Relaxed structures from a DFT study of an O vacancy in a stack of amorphous ZrO2 between Pt(111) electrodes

They can include metastable forms and reference structures, such as a clean host or a free molecule. Learned potentials proposed many of the starting structures, and made any amorphous part.

A periodic cell (O90Pt75Zr45), relaxed in HSE06:
210
Lattice="10.0476 0 0 0.3865 10.0402 0 0.5247 0.1948 28.5587" pbc="T T T"
Pt 8.268 3.198 0.034
Pt 6.263 5.26 0.031
Pt 4.375 7.209 0.007
Pt 5.537 2.558 0.064
Pt 3.549 4.542 0.088
Pt 9.001 5.818 0.165
Pt 5.167 9.897 0.155
Pt 7.062 7.875 0.272
Pt 9.067 0.017 2.244
Pt 1.678 0.626 2.196
Pt 4.251 1.48 2.249
Pt 1.297 8.045 2.202
Pt 7.06 2.146 2.305
Pt 9.761 2.706 2.294
Pt 2.364 3.407 2.267
Pt 5.101 4.141 2.338
Pt 3.204 6.101 2.283
Pt 4.016 8.778 2.329
Pt 6.763 9.578 2.311
Pt 7.793 4.759 2.422
Pt 0.566 5.389 2.383
Pt 5.899 6.792 2.423
Pt 8.665 7.387 2.448
Pt 5.868 1.026 4.491
Pt 8.575 1.648 4.512
Pt 1.219 2.296 4.46
Pt 3.908 2.977 4.523
Pt 2.849 7.673 4.502
Pt 3.14 0.286 4.554
Pt 6.639 3.667 4.616
Pt 9.405 4.336 4.585
Pt 2.093 5.021 4.615
Pt 4.796 5.707 4.594
Pt 5.615 8.389 4.552
Pt 8.284 9.046 4.574
Pt 0.872 9.623 4.631
Pt 7.526 6.331 4.714
Pt 10.2 6.998 4.73
Pt 2.73 1.845 6.745
Pt 5.145 9.963 6.704
Pt 7.488 0.586 6.809
Pt 10.116 1.211 6.795
Pt 5.496 2.548 6.761
Pt 8.25 3.245 6.795
Pt 0.949 3.911 6.801
Pt 3.64 4.59 6.831
Pt 4.418 7.285 6.766
Pt 7.099 7.903 6.84
Pt 6.347 5.195 6.872
Pt 1.729 6.612 6.932
Pt 2.333 9.225 6.898
Pt 9.099 5.863 7.007
Pt 9.678 8.556 7.089
Pt 4.415 1.477 9.044
Pt 9.785 2.753 9.023
Pt 3.995 8.9 8.992
Pt 6.665 9.48 9.022
Pt 7.073 2.103 9.129
Pt 2.52 3.404 9.11
Pt 5.191 4.094 9.137
Pt 3.278 6.238 9.143
Pt 5.92 6.792 9.08
Pt 1.684 0.827 9.207
Pt 7.859 4.698 9.184
Pt 0.562 5.393 9.2
Pt 8.998 0.108 9.299
Pt 1.23 8.183 9.318
Pt 8.525 7.395 9.358
O 0.971 5.085 11.14
O 3.597 6.591 11.203
O 9.256 0.381 11.341
O 0.956 8.005 11.311
O 8.095 6.933 11.36
Zr 2.907 4.609 11.699
Zr 5.749 6.437 11.728
O 4.015 10.039 11.746
Zr 1.188 1.538 11.814
Zr 9.144 4.946 11.939
Zr 2.859 8.41 12.055
O 9.774 2.836 12.194
O 4.913 4.677 12.248
Zr 9.18 8.536 12.244
Zr 7.867 1.7 12.318
O 7.371 9.693 12.299
O 7.519 3.782 12.35
O 2.617 2.772 12.553
O 5.054 7.954 12.945
O 1.66 9.968 12.917
Zr 5.093 0.162 13.091
O 5.9 1.991 13.091
O 9.712 6.046 13.396
O 2.324 5.123 13.549
O 6.651 6.018 13.466
Zr 6.139 4.009 13.902
O 2.352 7.802 13.866
O 8.35 1.23 14.13
O 9.482 8.575 14.178
O 3.596 0.212 14.611
O 1.19 1.767 14.638
Zr 2.397 3.353 14.661
Zr 1.124 6.404 14.806
Zr 5.758 7.333 14.884
O 4.443 3.379 14.95
O 6.368 9.444 14.984
Zr 1.98 9.714 15.01
O 7.805 3.852 15.213
O 0.585 4.109 15.316
Zr 9.365 2.388 15.512
O 5.668 5.42 15.735
O 7.519 7.3 15.775
Zr 8.387 9.331 15.754
O 9.925 0.307 16.06
O 1.509 7.992 16.147
O 2.443 5.571 16.17
O 4.436 7.912 16.288
Zr 4.928 10.041 16.535
Zr 7.637 5.419 16.652
O 7.771 1.147 16.923
O 2.662 3.106 16.869
O 9.589 5.834 16.888
Zr 4.636 3.988 16.957
O 2.641 0.221 17.114
O 4.9 1.821 17.435
O 9.849 2.688 17.448
Zr 1.05 4.426 17.473
Zr 2.824 7.238 17.55
O 8.981 8.674 17.541
O 6.546 3.898 17.69
O 6.173 9.266 17.934
Zr 9.647 0.426 18.126
O 4.04 5.447 18.211
O 1.414 6.214 18.495
O 7.529 6.453 18.499
Zr 6.739 1.931 18.626
Zr 2.774 1.84 18.675
Zr 9.662 7.192 18.814
O 1.033 8.717 18.869
O 1.744 3.593 19.206
Zr 5.83 7.809 19.22
O 3.86 7.949 19.184
O 1.075 1.04 19.331
O 8.253 0.665 19.556
O 4.279 3.011 19.601
O 9.562 5.208 19.771
O 7.445 3.191 20.041
O 5.883 1.036 20.237
O 5.789 5.925 20.17
O 3.317 0.644 20.324
Zr 4.089 4.912 20.265
Zr 7.605 5.055 20.26
O 8.57 7.993 20.554
Zr 2.046 9.375 20.564
Zr 0.88 4.141 21.032
O 2.385 5.481 21.034
O 6.052 8.598 21.074
Zr 7.674 9.917 21.196
O 0.959 7.638 21.316
Zr 4.473 1.822 21.55
O 2.204 2.761 21.741
O 0.604 0.295 21.927
O 4.91 3.781 21.945
O 3.246 8.614 22.101
O 8.067 5.583 22.156
O 4.391 6.378 22.188
O 9.728 3.082 22.342
Zr 9.341 7.295 22.445
O 6.196 0.885 22.697
O 10.535 5.487 22.7
Zr 2.309 6.731 22.707
Zr 5.031 8.228 22.803
Zr 1.144 1.701 23.106
O 8.216 8.958 23.068
O 3.393 1.359 23.414
Zr 5.055 5.01 23.566
Zr 8.97 4.349 23.771
O 2.938 5.017 23.871
O 0.956 7.832 23.896
O 6.861 4.068 24.05
O 5.927 6.813 24.132
O 8.965 1.293 24.209
O 3.553 7.625 24.499
O 5.437 9.397 24.527
Zr 7.135 0.282 24.561
O 8.957 6.255 24.554
O 0.907 3.32 24.833
O 1.434 0.534 25.076
Zr 3.777 0.933 25.285
O 5.74 1.749 25.386
Zr 1.878 8.433 25.509
O 4.696 4.501 25.558
Zr 2.562 4.426 25.715
O 8.583 3.578 25.806
Zr 5.318 7.723 25.829
O 7.282 8.508 25.829
Zr 9.792 1.855 25.938
Zr 6.524 3.588 26.001
Zr 8.543 7.039 26.258
O 3.13 2.5 26.398
O 2.15 6.346 26.41
O 3.705 9.218 26.448
O 8.087 0.861 26.479
O 10.13 8.349 26.527
O 6.822 5.821 26.569
Pt 3.366 2.147 28.389
Pt 2.177 6.634 28.426
Pt 3.085 9.473 28.418
Pt 7.952 0.713 28.465
Pt 0.646 1.376 28.516
Pt 1.341 4.017 28.499
Pt 10.354 8.703 28.529
